Relaxed structures from a DFT study of interstitial Cu at the Ga core of the 30° Shockley partial in GaAs (F-43m)

They can include metastable forms and reference structures, such as a clean host or a free molecule. Learned potentials proposed many of the starting structures, and made any amorphous part.

The defect in the dipole's cell (As288CuGa288, charge +2, net moment 1 μB), relaxed in r2SCAN:
577
Lattice="21.4436 -19.6645 0.9696 20.3312 19.6645 -0.8532 0 0 16.0337" pbc="T T T"
As 12.494 9.402 -0.356
Ga 28.722 10.225 -0.288
As 17.195 6.133 -0.183
Ga 26.447 6.951 -0.194
As 19.486 9.397 -0.166
As 26.423 9.397 -0.206
Ga 14.827 10.213 -0.238
Ga 21.801 10.211 -0.158
As 14.853 12.678 -0.217
Ga 24.113 13.481 -0.153
As 21.907 2.853 -0.064
Ga 17.26 3.683 -0.115
Ga 24.204 3.678 -0.084
As 24.147 6.127 -0.146
Ga 19.512 6.944 -0.149
As 21.804 12.665 -0.128
Ga 17.187 13.485 -0.141
As 17.25 15.943 -0.061
As 24.136 15.934 -0.083
Ga 19.583 16.78 -0.032
As 12.971 -0.456 0.143
Ga 15.216 0.414 0.056
Ga 22.027 0.403 0.053
Ga 12.989 -2.916 0.287
Ga 26.842 -2.876 0.257
As 29.289 -6.951 0.41
As 31.643 -3.611 0.421
Cu 31.941 0.175 0.375
Ga 10.73 -6.302 0.467
Ga 31.618 -6.1 0.505
As 10.758 -3.894 0.474
As 8.393 -7.007 0.593
Ga 6.1 -2.899 0.715
Ga 34.008 -2.835 0.831
As 6.139 -0.426 0.852
Ga 3.902 0.444 0.955
As 41.215 -0.42 1.086
Ga 38.93 0.422 1.139
As 34.161 -0.373 1.169
As 4.222 2.885 1.197
Ga 6.584 3.685 1.264
As 6.637 6.142 1.369
Ga 34.496 3.761 1.486
As 34.529 6.198 1.527
Ga 8.983 6.922 1.559
Ga 11.328 10.24 1.622
As 11.428 2.808 1.683
As 32.19 3.01 1.684
As 13.689 6.128 1.723
Ga 29.893 7.025 1.694
As 29.888 9.455 1.703
As 9.581 -0.621 1.761
Ga 13.743 3.672 1.799
As 27.614 6.148 1.803
Ga 16.016 6.944 1.805
As 16 9.401 1.779
As 22.958 9.394 1.843
Ga 18.325 10.212 1.835
Ga 25.266 10.209 1.807
As 25.261 12.658 1.833
As 18.433 2.859 1.915
As 25.372 2.861 1.926
Ga 20.741 3.675 1.928
Ga 27.657 3.698 1.866
As 20.677 6.127 1.865
Ga 22.986 6.942 1.858
As 18.34 12.669 1.865
Ga 20.66 13.488 1.886
Ga 23.028 16.776 1.95
As 30.044 -0.427 1.972
Ga 25.486 0.411 2.046
As 20.711 15.944 1.963
As 16.283 -0.413 2.117
As 23.201 -0.422 2.069
Ga 11.766 0.395 2.076
Ga 18.58 0.411 2.076
As 18.731 -16.783 2.193
Ga 21.048 -15.952 2.165
As 21.109 -13.499 2.245
As 21.04 -3.685 2.196
Ga 16.412 -2.865 2.219
Ga 23.349 -2.872 2.204
Ga 16.504 -12.658 2.304
Ga 23.431 -12.683 2.258
As 16.504 -10.212 2.331
As 23.45 -10.227 2.289
Ga 18.815 -9.4 2.288
Ga 25.775 -9.42 2.335
As 25.765 -6.961 2.312
As 18.79 -6.95 2.274
Ga 21.101 -6.137 2.261
As 14.119 -3.7 2.306
As 28.046 -3.689 2.299
Ga 30.368 -2.858 2.348
Ga 14.158 -6.151 2.351
Ga 28.089 -6.15 2.386
Ga 9.556 -3.008 2.405
As 30.449 -10.265 2.488
Ga 11.876 -9.427 2.467
As 11.863 -6.989 2.494
As 32.792 -6.945 2.543
Ga 7.233 -6.199 2.612
Ga 35.133 -6.159 2.746
As 7.25 -3.755 2.665
Ga 7.491 0.414 2.742
Ga 32.153 0.745 2.676
As 35.191 -3.693 2.823
Ga 37.545 -2.888 2.917
As 2.836 -0.424 2.964
Ga 0.558 0.425 3.015
As 37.753 -0.427 3.111
Ga 35.476 0.416 3.208
As 7.796 2.826 3.257
As 35.616 2.885 3.448
Ga 10.171 3.582 3.609
As 10.164 6.067 3.596
Ga 33.385 7.006 3.553
Ga 31.077 3.876 3.702
As 31.053 6.283 3.691
Ga 12.492 6.923 3.702
As 12.495 9.399 3.652
Ga 28.729 10.24 3.725
As 14.927 2.854 3.847
As 17.188 6.127 3.827
Ga 26.453 6.96 3.811
As 19.487 9.397 3.843
As 26.428 9.408 3.802
Ga 14.827 10.211 3.771
As 14.85 12.676 3.791
As 21.915 2.857 3.944
As 28.841 2.888 3.857
Ga 17.251 3.673 3.898
Ga 24.211 3.681 3.922
As 24.153 6.132 3.863
Ga 19.508 6.942 3.861
Ga 21.803 10.214 3.85
As 21.814 12.671 3.88
Ga 17.181 13.485 3.869
Ga 24.128 13.491 3.855
As 24.179 15.949 3.924
Ga 28.919 0.426 4.019
As 17.238 15.944 3.95
Ga 19.568 16.776 3.979
As 19.767 -0.415 4.076
As 26.647 -0.421 4.07
Ga 15.059 0.411 4.089
Ga 22.057 0.408 4.064
As 22.189 -16.78 4.16
Ga 24.519 -15.95 4.177
Ga 17.592 -15.948 4.216
As 17.58 -3.686 4.22
As 24.532 -3.69 4.229
Ga 19.88 -2.866 4.192
As 12.735 -0.434 4.198
As 17.643 -13.494 4.29
As 24.586 -13.497 4.265
Ga 19.958 -12.675 4.258
Ga 26.919 -12.688 4.332
As 19.969 -10.22 4.289
Ga 15.354 -9.401 4.347
Ga 22.286 -9.407 4.29
As 15.33 -6.957 4.339
As 22.268 -6.953 4.273
Ga 17.634 -6.136 4.28
Ga 24.587 -6.146 4.301
Ga 12.942 -2.881 4.299
Ga 26.847 -2.871 4.266
As 13.053 -10.229 4.434
As 26.951 -10.226 4.353
As 29.296 -6.942 4.416
As 31.658 -3.595 4.419
Ga 29.285 -9.418 4.465
Ga 10.67 -6.134 4.486
Ga 31.626 -6.088 4.51
As 10.637 -3.657 4.498
As 8.382 -6.982 4.605
Ga 6.169 -2.902 4.718
Ga 34.038 -2.869 4.834
As 6.412 -0.438 4.813
Ga 4.087 0.418 4.932
As 41.159 -0.423 5.101
Ga 32.257 0.663 5.122
As 34.393 -0.439 5.245
Ga 38.881 0.425 5.154
As 4.249 2.874 5.196
Ga 6.599 3.675 5.258
As 6.647 6.136 5.365
Ga 34.529 3.787 5.478
As 34.543 6.217 5.538
Ga 8.987 6.922 5.56
Ga 11.328 10.241 5.628
As 11.386 2.784 5.714
As 32.235 3.029 5.669
As 13.677 6.111 5.736
Ga 29.893 7.027 5.715
As 29.889 9.457 5.718
Ga 13.723 3.648 5.817
Ga 27.66 3.701 5.846
As 27.614 6.151 5.81
Ga 16.007 6.935 5.814
As 15.996 9.395 5.788
Ga 18.322 10.21 5.842
Ga 25.263 10.206 5.816
As 25.255 12.653 5.848
As 18.436 2.859 5.92
As 25.376 2.861 5.933
Ga 20.743 3.677 5.933
As 20.678 6.127 5.872
Ga 22.986 6.943 5.864
As 22.957 9.392 5.851
As 18.34 12.668 5.871
Ga 20.661 13.489 5.891
Ga 23.032 16.784 5.945
As 30.213 -0.368 6.008
Ga 18.591 0.411 6.049
As 20.714 15.946 5.965
As 16.302 -0.419 6.064
As 23.214 -0.418 6.091
Ga 25.505 0.411 6.066
As 18.727 -16.78 6.201
Ga 21.045 -15.948 6.174
As 21.046 -3.682 6.211
Ga 16.412 -2.87 6.212
Ga 23.355 -2.869 6.215
As 21.107 -13.494 6.254
Ga 23.428 -12.673 6.267
Ga 16.518 -12.649 6.31
As 16.51 -10.204 6.344
As 23.453 -10.218 6.297
Ga 18.82 -9.395 6.3
Ga 25.779 -9.41 6.345
As 18.792 -6.945 6.288
As 25.775 -6.95 6.32
Ga 14.163 -6.155 6.344
Ga 21.104 -6.134 6.272
As 14.12 -3.705 6.284
As 28.071 -3.668 6.302
Ga 30.394 -2.817 6.341
Ga 11.628 0.384 6.272
Ga 11.877 -9.432 6.437
As 11.866 -6.995 6.434
Ga 28.102 -6.135 6.392
As 30.45 -10.265 6.494
As 32.792 -6.944 6.55
Ga 7.226 -6.209 6.636
Ga 9.524 -3.007 6.623
As 7.225 -3.771 6.713
Ga 35.136 -6.171 6.762
As 35.192 -3.708 6.845
Ga 37.545 -2.89 6.938
As 2.861 -0.414 6.907
Ga 7.351 0.434 6.942
Ga 0.571 0.426 6.98
As 37.769 -0.429 7.166
Ga 35.518 0.461 7.237
As 9.517 -0.614 7.253
As 7.759 2.852 7.285
As 35.633 2.91 7.452
Ga 10.149 3.6 7.631
As 10.155 6.079 7.607
Ga 33.38 7.024 7.558
Ga 31.062 3.795 7.679
As 31.071 6.226 7.691
Ga 12.488 6.927 7.71
As 12.494 9.402 7.66
Ga 28.721 10.228 7.738
As 17.193 6.134 7.834
Ga 26.446 6.952 7.818
As 26.423 9.398 7.811
Ga 14.828 10.209 7.782
As 14.854 12.673 7.805
As 14.948 2.852 7.854
As 28.817 2.901 7.865
Ga 17.258 3.684 7.902
Ga 24.206 3.679 7.926
As 24.147 6.129 7.871
Ga 19.511 6.945 7.867
As 19.486 9.398 7.851
Ga 21.801 10.212 7.859
As 21.803 12.665 7.889
Ga 17.186 13.485 7.879
Ga 24.113 13.481 7.864
As 24.137 15.934 7.935
Ga 28.996 0.461 7.981
As 21.909 2.855 7.951
As 17.249 15.945 7.963
Ga 19.584 16.78 7.989
As 19.73 -0.412 8.087
As 26.714 -0.412 8.073
Ga 15.214 0.414 8.073
Ga 22.031 0.404 8.07
As 22.193 -16.78 8.162
Ga 24.526 -15.954 8.176
Ga 17.612 -15.938 8.229
As 17.564 -3.68 8.23
As 24.548 -3.682 8.237
Ga 19.868 -2.863 8.199
As 12.969 -0.456 8.16
As 17.651 -13.487 8.3
As 24.589 -13.499 8.265
Ga 19.964 -12.67 8.268
Ga 26.924 -12.699 8.334
As 19.975 -10.217 8.298
Ga 22.292 -9.403 8.3
As 15.316 -6.95 8.35
As 22.277 -6.948 8.282
Ga 17.624 -6.132 8.289
Ga 24.597 -6.139 8.308
Ga 12.988 -2.916 8.304
Ga 26.867 -2.865 8.271
As 13.032 -10.2 8.443
As 26.951 -10.233 8.36
Ga 15.345 -9.397 8.356
As 29.292 -6.946 8.424
As 31.639 -3.608 8.424
Ga 29.283 -9.424 8.472
Ga 10.73 -6.301 8.486
Ga 31.622 -6.101 8.52
As 10.758 -3.894 8.492
As 8.393 -7.005 8.615
Ga 6.1 -2.898 8.733
Ga 34.002 -2.891 8.837
As 6.139 -0.425 8.869
Ga 3.903 0.445 8.973
As 41.218 -0.421 9.112
As 34.279 -0.425 9.176
Ga 38.934 0.424 9.174
As 4.221 2.886 9.214
Ga 6.584 3.685 9.281
As 6.637 6.142 9.386
Ga 34.551 3.791 9.486
As 34.538 6.218 9.539
Ga 32.216 0.669 9.636
Ga 8.982 6.922 9.576
Ga 11.327 10.239 9.639
As 11.427 2.808 9.7
As 32.233 3.047 9.69
As 13.689 6.128 9.74
Ga 29.904 7.005 9.713
As 29.893 9.44 9.722
As 9.581 -0.621 9.778
Ga 13.743 3.672 9.816
As 27.615 6.155 9.817
Ga 16.015 6.943 9.823
As 16 9.4 9.799
Ga 25.265 10.209 9.824
As 18.431 2.859 9.93
As 25.369 2.86 9.937
Ga 20.739 3.676 9.942
Ga 27.646 3.71 9.865
As 20.676 6.127 9.881
Ga 22.984 6.944 9.873
As 22.957 9.394 9.86
Ga 18.324 10.212 9.852
As 18.34 12.668 9.883
As 25.261 12.658 9.85
Ga 20.66 13.488 9.904
Ga 25.512 0.411 10.05
As 20.712 15.943 9.983
Ga 23.029 16.776 9.968
As 16.279 -0.414 10.132
As 23.22 -0.419 10.078
As 30.135 -0.411 10.063
Ga 11.765 0.395 10.093
Ga 18.576 0.411 10.089
As 18.738 -16.779 10.214
Ga 21.055 -15.949 10.184
As 21.046 -3.682 10.212
Ga 16.411 -2.865 10.235
Ga 23.356 -2.87 10.217
As 21.112 -13.495 10.263
Ga 23.434 -12.68 10.276
Ga 16.518 -12.65 10.319
As 16.508 -10.206 10.347
As 23.454 -10.223 10.306
Ga 18.819 -9.396 10.305
As 25.774 -6.953 10.329
As 18.793 -6.946 10.29
Ga 21.105 -6.134 10.276
As 14.118 -3.701 10.323
As 28.067 -3.674 10.317
Ga 25.78 -9.414 10.352
Ga 14.158 -6.153 10.367
Ga 28.1 -6.141 10.404
Ga 9.556 -3.008 10.422
Ga 30.403 -2.867 10.379
As 30.448 -10.265 10.505
Ga 11.877 -9.431 10.484
As 11.863 -6.992 10.512
As 32.79 -6.945 10.561
Ga 7.232 -6.197 10.631
As 7.25 -3.754 10.684
Ga 35.131 -6.164 10.768
As 35.18 -3.696 10.85
Ga 7.491 0.414 10.759
Ga 37.535 -2.885 10.938
As 2.839 -0.424 10.983
Ga 0.562 0.426 11.037
As 37.725 -0.419 11.14
Ga 35.457 0.469 11.225
As 7.797 2.826 11.274
As 35.619 2.917 11.472
Ga 10.171 3.582 11.626
As 10.164 6.068 11.613
Ga 33.384 6.993 11.575
Ga 31.043 3.794 11.724
As 31.065 6.221 11.702
Ga 12.492 6.923 11.719
As 12.494 9.399 11.669
Ga 28.732 10.234 11.74
As 17.188 6.126 11.844
Ga 26.45 6.961 11.827
As 26.428 9.408 11.818
Ga 14.825 10.213 11.79
As 14.847 12.679 11.813
As 14.927 2.854 11.864
As 28.797 2.898 11.875
Ga 17.251 3.672 11.914
Ga 24.206 3.682 11.934
As 24.151 6.132 11.877
Ga 19.508 6.941 11.878
As 19.487 9.396 11.859
Ga 21.803 10.213 11.868
As 21.815 12.67 11.897
Ga 17.18 13.486 11.885
Ga 24.128 13.491 11.872
As 24.18 15.949 11.942
Ga 28.923 0.462 12.02
As 21.911 2.856 11.957
As 17.234 15.945 11.966
Ga 19.565 16.776 11.996
As 19.764 -0.417 12.085
As 26.657 -0.422 12.083
Ga 15.058 0.41 12.106
Ga 22.053 0.407 12.067
As 22.19 -16.779 12.181
Ga 24.52 -15.95 12.195
Ga 17.605 -15.94 12.238
As 17.578 -3.689 12.236
As 24.535 -3.688 12.245
Ga 19.879 -2.868 12.206
As 12.734 -0.435 12.215
As 17.645 -13.488 12.31
As 24.586 -13.497 12.283
Ga 19.961 -12.672 12.276
Ga 26.919 -12.689 12.349
As 19.97 -10.218 12.306
Ga 22.288 -9.406 12.306
As 22.269 -6.951 12.29
Ga 17.633 -6.139 12.296
Ga 24.589 -6.145 12.317
Ga 12.941 -2.883 12.316
Ga 26.852 -2.873 12.282
As 26.949 -10.228 12.371
Ga 15.351 -9.408 12.365
As 15.328 -6.962 12.356
As 29.293 -6.945 12.436
As 13.049 -10.24 12.452
Ga 29.283 -9.421 12.482
Ga 10.67 -6.136 12.503
Ga 31.623 -6.101 12.534
As 10.637 -3.659 12.515
As 31.649 -3.61 12.455
As 8.383 -6.987 12.621
Ga 6.169 -2.9 12.736
As 6.414 -0.438 12.831
Ga 34.015 -2.857 12.854
Ga 4.09 0.418 12.949
As 41.151 -0.423 13.117
As 34.274 -0.403 13.187
Ga 38.872 0.426 13.174
As 4.25 2.874 13.214
Ga 6.599 3.675 13.275
As 6.647 6.136 13.382
Ga 34.517 3.781 13.519
As 34.534 6.211 13.564
Ga 8.987 6.922 13.577
Ga 11.328 10.24 13.647
As 11.387 2.784 13.731
As 32.212 3.02 13.699
Ga 29.901 7.003 13.726
As 29.891 9.439 13.726
Ga 13.724 3.648 13.834
As 13.677 6.111 13.753
As 27.611 6.154 13.826
Ga 16.008 6.935 13.831
As 15.996 9.395 13.805
Ga 25.263 10.204 13.833
As 18.437 2.858 13.936
As 25.36 2.859 13.947
Ga 20.743 3.675 13.95
Ga 27.638 3.709 13.885
As 20.678 6.126 13.888
Ga 22.986 6.941 13.881
As 22.957 9.391 13.868
Ga 18.322 10.209 13.859
As 18.34 12.668 13.886
As 25.255 12.651 13.864
Ga 20.661 13.489 13.907
As 30.098 -0.415 14.044
As 20.714 15.946 13.98
Ga 23.032 16.784 13.961
As 16.303 -0.42 14.08
As 23.193 -0.423 14.094
Ga 18.593 0.41 14.063
Ga 25.476 0.409 14.066
Ga 32.283 0.644 14.067
As 18.722 -16.781 14.225
Ga 21.042 -15.949 14.194
As 21.04 -3.686 14.226
Ga 16.412 -2.871 14.228
Ga 23.349 -2.873 14.228
As 21.104 -13.496 14.272
Ga 16.512 -12.654 14.333
Ga 23.426 -12.676 14.285
As 23.449 -10.222 14.315
Ga 18.816 -9.398 14.317
As 25.767 -6.958 14.338
As 18.789 -6.948 14.304
Ga 21.101 -6.138 14.288
As 14.12 -3.707 14.301
As 28.052 -3.684 14.325
Ga 11.629 0.384 14.289
As 16.505 -10.209 14.362
Ga 25.775 -9.416 14.363
Ga 14.162 -6.158 14.361
Ga 28.092 -6.148 14.413
Ga 30.378 -2.861 14.388
As 30.45 -10.266 14.511
Ga 11.876 -9.438 14.455
As 11.865 -7 14.451
As 32.791 -6.946 14.572
Ga 9.524 -3.007 14.64
Ga 7.226 -6.209 14.65
As 7.226 -3.771 14.729
Ga 35.13 -6.155 14.779
As 35.179 -3.689 14.864
As 2.862 -0.414 14.921
Ga 37.538 -2.888 14.952
Ga 0.571 0.425 14.993
Ga 7.353 0.435 14.959
As 37.743 -0.43 15.172
Ga 35.467 0.421 15.245
As 9.518 -0.614 15.27
As 7.76 2.853 15.302
As 35.609 2.885 15.485
Ga 10.15 3.601 15.648
As 10.155 6.079 15.624
Ga 33.37 7.017 15.587
Ga 31.051 3.792 15.722
As 31.058 6.225 15.719
Ga 12.489 6.927 15.728
As 14.949 2.852 15.871
As 28.799 2.893 15.881
Ga 28.881 0.446 15.995
As 19.728 -0.414 16.103
As 26.626 -0.428 16.086
As 22.193 -16.782 16.179
Ga 24.525 -15.955 16.193
Ga 17.585 -15.949 16.249
As 17.563 -3.682 16.246
Ga 19.867 -2.864 16.216
As 17.642 -13.495 16.32
As 24.588 -13.501 16.282
Ga 19.956 -12.677 16.286
As 19.969 -10.223 16.316
Ga 22.286 -9.41 16.317
As 22.268 -6.956 16.299
Ga 17.622 -6.134 16.307
Ga 24.586 -6.149 16.326
As 24.529 -3.694 16.254
Ga 26.923 -12.701 16.351
As 26.949 -10.236 16.377
Ga 15.341 -9.4 16.375
As 15.314 -6.952 16.367
As 13.029 -10.205 16.463
Ga 29.282 -9.426 16.489
